Relaxed structures from a DFT study of Cu on Ga's site at the Ga core of the 30° Shockley partial in GaAs (F-43m)

They can include metastable forms and reference structures, such as a clean host or a free molecule. Learned potentials proposed many of the starting structures, and made any amorphous part.

The defect in the perfect supercell (As288CuGa287, charge +3, net moment 1 μB), relaxed in r2SCAN:
576
Lattice="20.8284 -19.6372 0 20.8284 19.6372 0 0 0 16.0337" pbc="T T T"
As 20.827 -17.184 0.001
Ga 23.144 -16.367 0.001
As 16.201 -13.909 0
As 23.142 -13.912 0
Ga 18.517 -13.093 0
Ga 25.459 -13.095 0.001
As 11.572 -10.638 -0.001
As 18.515 -10.637 0
As 25.456 -10.639 0
Ga 13.887 -9.821 0
Ga 20.831 -9.819 0.001
Ga 27.773 -9.819 -0.001
As 13.887 -7.364 0
As 20.831 -7.364 0
Ga 9.256 -6.548 0
Ga 16.201 -6.547 0
Ga 23.146 -6.545 0
As 9.256 -4.093 0.001
As 16.201 -4.091 0
As 23.144 -4.091 0
Ga 4.628 -3.274 0
Ga 11.571 -3.275 0
Ga 18.515 -3.273 0
Ga 25.459 -3.274 -0.002
As 4.627 -0.82 0.001
As 11.57 -0.819 0.001
As 18.514 -0.817 0
As 25.458 -0.82 0
As 32.402 -0.821 -0.001
As 39.34 -0.82 0.001
Ga 0.001 -0.002 0.001
Ga 6.943 -0.002 0.001
Ga 13.885 -0.002 0
Ga 20.829 0 -0.001
Ga 34.714 -0.004 0
As 6.942 2.454 0.001
As 13.884 2.456 0
As 20.828 2.454 0
As 27.772 2.453 0
As 34.715 2.456 0
Ga 9.257 3.27 0.001
Ga 16.198 3.273 -0.001
Ga 23.143 3.272 -0.001
Ga 30.085 3.269 0
Ga 37.031 3.271 0
As 9.257 5.728 0.001
As 16.198 5.732 -0.002
As 23.142 5.726 0
As 30.087 5.726 0
Ga 11.571 6.55 -0.001
Ga 18.513 6.547 -0.001
Ga 25.456 6.544 -0.001
Ga 32.4 6.543 0
As 18.511 9.001 -0.001
As 25.456 8.999 0
Ga 20.826 9.817 -0.001
Ga 27.77 9.816 -0.001
As 20.823 12.272 -0.001
As 27.77 12.271 0
Ga 23.14 13.091 -0.001
As 23.139 15.544 0.001
Ga 18.509 16.362 -0.001
Ga 19.673 -16.365 2.005
As 19.672 -13.91 2.004
As 26.613 -13.912 2.005
Ga 15.045 -13.093 2.004
Ga 21.987 -13.093 2.005
As 15.045 -10.637 2.004
As 21.986 -10.638 2.004
As 28.929 -10.638 2.004
Ga 10.415 -9.821 2.004
Ga 17.36 -9.819 2.004
Ga 24.302 -9.82 2.005
As 10.414 -7.365 2.004
As 17.359 -7.363 2.004
As 24.303 -7.366 2.003
As 31.249 -7.361 1.998
Ga 33.576 -6.559 1.979
Ga 12.729 -6.548 2.004
Ga 19.674 -6.545 2.005
Ga 26.62 -6.546 2.004
As 5.783 -4.093 2.005
As 12.728 -4.092 2.005
As 19.673 -4.09 2.005
As 26.618 -4.093 2.003
As 33.555 -4.097 2
Ga 8.099 -3.275 2.004
Ga 15.043 -3.274 2.004
Ga 21.987 -3.272 2.004
Ga 28.933 -3.278 2
Ga 35.867 -3.278 2.001
As 1.155 -0.819 2.005
As 8.098 -0.82 2.005
As 15.042 -0.817 2.005
As 21.986 -0.818 2.005
As 28.93 -0.822 2.003
As 35.871 -0.82 2.004
Ga 3.471 -0.001 2.005
Ga 10.413 -0.003 2.005
Ga 17.356 0 2.003
Ga 24.3 -0.001 2.003
Ga 31.243 -0.006 2.004
Ga 38.185 -0.001 2.005
As 3.47 2.453 2.005
As 10.413 2.454 2.005
As 17.356 2.456 2.003
As 24.3 2.453 2.005
As 31.245 2.452 2.003
As 38.186 2.455 2.005
Ga 5.785 3.27 2.006
Ga 12.726 3.271 2.004
Ga 19.671 3.272 2.004
Ga 26.614 3.271 2.003
Ga 33.558 3.27 2.005
As 12.726 5.729 2.004
As 19.671 5.727 2.004
As 26.614 5.725 2.005
As 33.559 5.727 2.003
Ga 8.099 6.544 2.005
Ga 15.038 6.547 2
Ga 21.985 6.545 2.004
Ga 28.928 6.542 2.004
As 15.039 9.006 2.001
As 21.984 8.999 2.004
As 28.929 8.998 2.004
Ga 10.416 9.822 2
Ga 17.353 9.82 2.002
Ga 24.299 9.817 2.004
As 17.349 12.273 2.002
As 24.297 12.271 2.004
Ga 19.667 13.093 2
Ga 26.613 13.09 2.004
As 19.667 15.546 2.004
Ga 21.984 16.365 2.004
As 20.828 -17.183 4.009
Ga 23.143 -16.366 4.01
As 16.202 -13.909 4.008
As 23.142 -13.912 4.009
Ga 18.517 -13.092 4.009
Ga 25.457 -13.094 4.009
As 11.573 -10.638 4.008
As 18.516 -10.637 4.008
As 25.457 -10.639 4.009
Ga 13.888 -9.82 4.008
Ga 20.831 -9.819 4.009
Ga 27.772 -9.822 4.008
As 13.887 -7.364 4.009
As 20.832 -7.364 4.008
As 27.774 -7.367 4.008
Ga 9.256 -6.548 4.008
Ga 16.202 -6.546 4.008
Ga 23.147 -6.545 4.009
Ga 30.089 -6.549 4.005
As 9.255 -4.093 4.009
As 16.201 -4.09 4.009
As 23.146 -4.092 4.008
As 30.088 -4.094 4.007
As 37.026 -4.092 4.008
Ga 4.627 -3.274 4.008
Ga 11.57 -3.275 4.008
Ga 18.515 -3.272 4.008
Ga 25.46 -3.273 4.007
Ga 32.402 -3.277 4.005
As 4.627 -0.82 4.009
As 11.57 -0.819 4.009
As 18.514 -0.816 4.009
As 25.459 -0.82 4.008
As 32.402 -0.821 4.008
As 39.342 -0.819 4.009
Ga -0.001 0 4.01
Ga 6.941 -0.002 4.009
Ga 13.883 -0.002 4.008
Ga 20.829 0 4.008
Ga 27.772 -0.003 4.007
Ga 34.716 -0.001 4.008
As 6.941 2.452 4.009
As 13.883 2.455 4.009
As 20.828 2.455 4.009
As 27.773 2.452 4.008
As 34.716 2.454 4.009
Ga 9.255 3.271 4.01
Ga 16.197 3.272 4.006
Ga 23.143 3.272 4.008
Ga 30.086 3.268 4.008
Ga 37.03 3.272 4.009
As 9.256 5.726 4.009
As 16.198 5.73 4.007
As 23.142 5.726 4.009
As 30.088 5.724 4.008
Ga 11.569 6.545 4.009
Ga 18.512 6.544 4.007
Ga 25.457 6.544 4.008
Ga 32.401 6.543 4.008
As 11.57 9 4.007
As 18.513 8.999 4.008
As 25.456 8.998 4.009
Ga 13.884 9.819 4.006
Ga 20.827 9.819 4.007
Ga 27.77 9.815 4.008
As 13.886 12.272 4.01
As 20.824 12.272 4.007
As 27.769 12.27 4.009
Ga 16.197 13.091 4.007
Ga 23.14 13.093 4.006
As 23.139 15.545 4.009
Ga 18.512 16.364 4.009
Ga 19.672 -16.365 6.013
As 19.672 -13.91 6.012
As 26.614 -13.912 6.013
Ga 15.045 -13.092 6.012
Ga 21.987 -13.093 6.013
As 15.045 -10.636 6.013
As 21.987 -10.638 6.013
As 28.929 -10.639 6.013
Ga 10.415 -9.822 6.012
Ga 17.36 -9.818 6.012
Ga 24.301 -9.821 6.013
As 10.414 -7.366 6.013
As 17.36 -7.363 6.013
As 24.303 -7.366 6.013
As 31.243 -7.366 6.013
Ga 12.728 -6.548 6.012
Ga 19.675 -6.544 6.013
Ga 26.618 -6.547 6.013
Ga 33.554 -6.546 6.012
As 5.783 -4.094 6.013
As 12.727 -4.092 6.013
As 19.673 -4.09 6.013
As 26.617 -4.093 6.013
As 33.557 -4.092 6.014
Ga 8.098 -3.275 6.013
Ga 15.042 -3.274 6.012
Ga 21.988 -3.272 6.012
Ga 28.93 -3.275 6.012
Ga 35.872 -3.275 6.013
As 1.156 -0.819 6.013
As 8.098 -0.821 6.013
As 15.041 -0.817 6.013
As 21.987 -0.819 6.013
As 28.931 -0.821 6.013
As 35.872 -0.819 6.013
Ga 3.47 -0.001 6.013
Ga 10.412 -0.002 6.013
Ga 17.355 0 6.012
Ga 24.301 -0.001 6.012
Ga 31.244 -0.004 6.013
Ga 38.186 0 6.013
As 3.471 2.453 6.013
As 10.412 2.452 6.013
As 17.355 2.457 6.013
As 24.301 2.453 6.013
As 31.246 2.452 6.013
As 38.186 2.454 6.013
Ga 5.785 3.271 6.013
Ga 12.725 3.271 6.013
Ga 19.67 3.272 6.012
Ga 26.615 3.269 6.012
Ga 33.559 3.272 6.012
As 12.726 5.726 6.013
As 19.67 5.727 6.013
As 26.615 5.724 6.013
As 33.559 5.727 6.012
Ga 8.099 6.543 6.013
Ga 15.039 6.543 6.011
Ga 21.985 6.545 6.012
Ga 28.929 6.541 6.012
As 15.043 8.998 6.012
As 21.984 8.999 6.013
As 28.93 8.997 6.013
Ga 10.414 9.816 6.013
Ga 17.355 9.818 6.012
Ga 24.299 9.818 6.012
As 17.357 12.272 6.012
As 24.295 12.271 6.012
Ga 19.67 13.093 6.012
Ga 26.611 13.09 6.012
As 19.67 15.546 6.013
Ga 21.984 16.365 6.013
As 20.829 -17.183 8.017
Ga 23.143 -16.366 8.017
As 16.202 -13.909 8.016
As 23.143 -13.911 8.016
Ga 18.517 -13.092 8.016
Ga 25.457 -13.094 8.017
As 11.573 -10.638 8.017
As 18.516 -10.636 8.017
As 25.458 -10.639 8.016
Ga 13.887 -9.82 8.016
Ga 20.832 -9.819 8.016
Ga 27.772 -9.822 8.017
As 13.887 -7.364 8.017
As 20.833 -7.364 8.018
As 27.775 -7.367 8.018
Ga 9.255 -6.548 8.016
Ga 16.201 -6.546 8.016
Ga 23.148 -6.545 8.017
Ga 30.089 -6.549 8.02
As 9.255 -4.094 8.017
As 16.2 -4.09 8.017
As 23.146 -4.092 8.018
As 30.089 -4.094 8.02
As 37.026 -4.092 8.019
Ga 4.627 -3.274 8.018
Ga 11.569 -3.275 8.017
Ga 18.514 -3.272 8.016
Ga 25.46 -3.273 8.017
Ga 32.403 -3.278 8.022
As 4.627 -0.82 8.017
As 11.569 -0.82 8.018
As 18.514 -0.817 8.017
As 25.459 -0.82 8.017
As 32.403 -0.822 8.019
As 39.342 -0.819 8.017
Ga 0 0 8.017
Ga 6.941 -0.002 8.017
Ga 13.883 -0.002 8.017
Ga 20.828 0 8.016
Ga 27.772 -0.004 8.017
Ga 34.716 -0.001 8.017
As 6.942 2.452 8.017
As 13.883 2.455 8.018
As 20.828 2.454 8.017
As 27.773 2.452 8.018
As 34.716 2.454 8.016
Ga 9.255 3.271 8.017
Ga 16.197 3.271 8.018
Ga 23.142 3.272 8.016
Ga 30.087 3.267 8.016
Ga 37.031 3.272 8.016
As 9.256 5.726 8.017
As 16.198 5.729 8.018
As 23.142 5.726 8.017
As 30.088 5.724 8.018
Ga 11.569 6.545 8.017
Ga 18.512 6.544 8.017
Ga 25.457 6.543 8.016
Ga 32.401 6.543 8.015
As 11.571 9 8.018
As 18.514 8.999 8.016
As 25.456 8.998 8.017
Ga 13.885 9.818 8.016
Ga 20.827 9.818 8.017
Ga 27.77 9.815 8.016
As 13.886 12.271 8.015
As 20.825 12.272 8.018
As 27.769 12.27 8.017
Ga 16.198 13.09 8.017
Ga 23.14 13.092 8.018
As 23.14 15.545 8.018
Ga 18.512 16.364 8.017
Ga 19.674 -16.365 10.02
As 19.673 -13.91 10.021
As 26.614 -13.912 10.021
Ga 15.045 -13.093 10.02
Ga 21.989 -13.093 10.02
As 15.044 -10.637 10.021
As 21.987 -10.638 10.021
As 28.929 -10.638 10.021
Ga 10.414 -9.822 10.02
Ga 17.36 -9.819 10.02
Ga 24.303 -9.82 10.02
As 10.414 -7.366 10.021
As 17.359 -7.364 10.021
As 24.304 -7.366 10.023
As 31.249 -7.362 10.028
Ga 33.578 -6.564 10.044
Ga 12.728 -6.548 10.02
Ga 19.674 -6.545 10.02
Ga 26.622 -6.545 10.021
As 5.784 -4.093 10.021
As 12.728 -4.092 10.021
As 19.672 -4.09 10.021
As 26.618 -4.093 10.023
As 33.556 -4.101 10.03
Ga 8.098 -3.275 10.021
Ga 15.042 -3.274 10.021
Ga 21.987 -3.273 10.021
Ga 28.934 -3.278 10.025
Ga 35.868 -3.278 10.025
As 1.156 -0.819 10.021
As 8.098 -0.82 10.021
As 15.042 -0.818 10.022
As 21.986 -0.819 10.021
As 28.931 -0.822 10.023
As 35.871 -0.82 10.022
Ga 3.472 -0.001 10.021
Ga 10.412 -0.003 10.021
Ga 17.355 0 10.021
Ga 24.3 -0.001 10.021
Ga 31.244 -0.008 10.022
Ga 38.186 -0.001 10.021
As 3.471 2.453 10.021
As 10.413 2.454 10.021
As 17.356 2.456 10.022
As 24.3 2.453 10.021
As 31.245 2.451 10.023
As 38.187 2.455 10.02
Ga 5.786 3.27 10.021
Ga 12.726 3.271 10.022
Ga 19.671 3.272 10.021
Ga 26.614 3.271 10.021
Ga 33.559 3.27 10.019
As 12.726 5.729 10.022
As 19.671 5.727 10.022
As 26.614 5.725 10.021
As 33.559 5.727 10.021
Ga 8.099 6.544 10.02
Ga 15.039 6.545 10.023
Ga 21.985 6.545 10.02
Ga 28.928 6.542 10.02
As 15.041 9.002 10.021
As 21.984 8.999 10.021
As 28.928 8.998 10.021
Ga 10.416 9.82 10.024
Ga 17.354 9.819 10.02
Ga 24.298 9.817 10.02
As 17.352 12.272 10.022
As 24.297 12.271 10.021
Ga 19.667 13.093 10.023
Ga 26.612 13.089 10.021
As 19.667 15.545 10.022
Ga 21.985 16.365 10.022
As 20.828 -17.184 12.025
Ga 23.145 -16.366 12.025
As 16.201 -13.91 12.025
As 23.143 -13.911 12.025
Ga 18.518 -13.093 12.024
Ga 25.46 -13.094 12.025
As 11.572 -10.638 12.025
As 18.516 -10.637 12.025
As 25.457 -10.639 12.025
Ga 13.887 -9.821 12.024
Ga 20.832 -9.819 12.024
Ga 27.774 -9.82 12.025
As 13.886 -7.364 12.025
As 20.83 -7.364 12.025
As 27.777 -7.367 12.029
Ga 9.256 -6.548 12.025
Ga 16.201 -6.547 12.025
Ga 23.146 -6.545 12.025
As 9.256 -4.093 12.026
As 16.2 -4.091 12.025
As 23.144 -4.092 12.025
As 30.096 -4.099 12.03
As 37.018 -4.1 12.032
Ga 4.628 -3.274 12.026
Ga 11.57 -3.276 12.025
Ga 18.514 -3.273 12.025
Ga 25.459 -3.274 12.026
As 4.627 -0.82 12.026
As 11.57 -0.819 12.026
As 18.514 -0.818 12.025
As 25.458 -0.82 12.025
As 32.403 -0.825 12.03
As 39.34 -0.821 12.025
Ga 0.001 -0.002 12.025
Ga 6.943 -0.002 12.025
Ga 13.884 -0.002 12.026
Ga 20.828 0 12.025
Ga 27.772 -0.003 12.026
Ga 34.715 -0.004 12.025
As 6.942 2.454 12.026
As 13.885 2.456 12.026
As 20.828 2.454 12.025
As 27.772 2.452 12.025
As 34.715 2.455 12.025
Ga 9.257 3.27 12.025
Ga 16.198 3.273 12.026
Ga 23.142 3.272 12.024
Ga 30.085 3.268 12.024
Ga 37.031 3.27 12.024
As 9.257 5.728 12.025
As 16.198 5.731 12.027
As 23.142 5.726 12.025
As 30.087 5.725 12.025
Ga 11.571 6.549 12.026
Ga 18.513 6.547 12.025
Ga 25.456 6.544 12.024
Ga 32.401 6.542 12.024
As 11.574 9.009 12.03
As 18.511 9.001 12.026
As 25.456 8.998 12.025
Ga 20.825 9.817 12.025
Ga 27.77 9.816 12.024
Ga 13.885 9.854 12.02
As 20.823 12.272 12.027
As 27.77 12.271 12.025
Ga 16.16 13.076 12.023
Ga 23.14 13.091 12.026
As 23.14 15.544 12.026
Ga 18.508 16.361 12.026
Ga 30.109 -6.56 12.052
Ga 32.42 -3.293 12.056
As 13.837 12.301 12.093
Ga 19.674 -16.367 14.03
As 19.671 -13.911 14.029
As 26.615 -13.909 14.03
Ga 15.045 -13.094 14.029
Ga 21.988 -13.094 14.03
As 15.044 -10.637 14.029
As 21.986 -10.638 14.029
As 28.93 -10.634 14.03
Ga 10.414 -9.822 14.029
Ga 17.36 -9.82 14.029
Ga 24.303 -9.82 14.029
Ga 31.245 -9.785 14.028
As 10.414 -7.365 14.03
As 17.359 -7.364 14.029
As 24.301 -7.366 14.03
As 31.325 -7.335 14.03
Ga 12.729 -6.548 14.029
Ga 19.674 -6.546 14.029
Ga 26.619 -6.547 14.03
Cu 33.56 -6.547 14.027
As 33.554 -4.178 14.037
As 5.784 -4.093 14.03
As 12.728 -4.092 14.03
As 19.672 -4.091 14.03
As 26.618 -4.093 14.03
Ga 8.099 -3.275 14.03
Ga 15.043 -3.275 14.029
Ga 21.986 -3.273 14.029
Ga 28.936 -3.28 14.03
Ga 35.837 -3.288 14.03
As 1.155 -0.819 14.03
As 8.099 -0.819 14.03
As 15.042 -0.818 14.03
As 21.986 -0.819 14.03
As 28.93 -0.822 14.03
As 35.868 -0.821 14.03
Ga 3.473 -0.001 14.03
Ga 10.414 -0.003 14.03
Ga 17.357 -0.001 14.029
Ga 24.3 -0.001 14.029
Ga 31.244 -0.006 14.03
Ga 38.186 -0.005 14.029
As 3.471 2.454 14.03
As 10.413 2.455 14.03
As 17.357 2.456 14.03
As 24.3 2.453 14.03
As 31.244 2.453 14.029
As 38.184 2.453 14.029
Ga 5.788 3.27 14.03
Ga 12.727 3.271 14.03
Ga 19.671 3.273 14.029
Ga 26.614 3.271 14.029
Ga 33.558 3.269 14.029
As 12.727 5.732 14.03
As 19.671 5.728 14.03
As 26.614 5.726 14.03
As 33.558 5.727 14.029
Ga 8.104 6.544 14.03
Ga 21.985 6.545 14.029
Ga 28.928 6.542 14.029
Ga 15.039 6.553 14.029
As 15.033 9.013 14.028
As 21.984 8.999 14.03
As 28.929 8.998 14.029
Ga 17.349 9.822 14.029
Ga 24.298 9.817 14.029
As 17.34 12.276 14.029
As 24.297 12.271 14.03
Ga 19.662 13.09 14.029
Ga 26.613 13.089 14.029
As 19.665 15.544 14.03
Ga 21.985 16.364 14.029
As 27.776 -7.366 16.032
Ga 30.108 -6.56 16.005
As 30.095 -4.098 16.032
As 37.019 -4.097 16.029
Ga 32.418 -3.287 16.007
Ga 27.772 -0.003 16.032
As 11.573 9.01 16.029
Ga 13.883 9.858 16.03
As 13.837 12.308 15.968
Ga 16.162 13.08 16.032
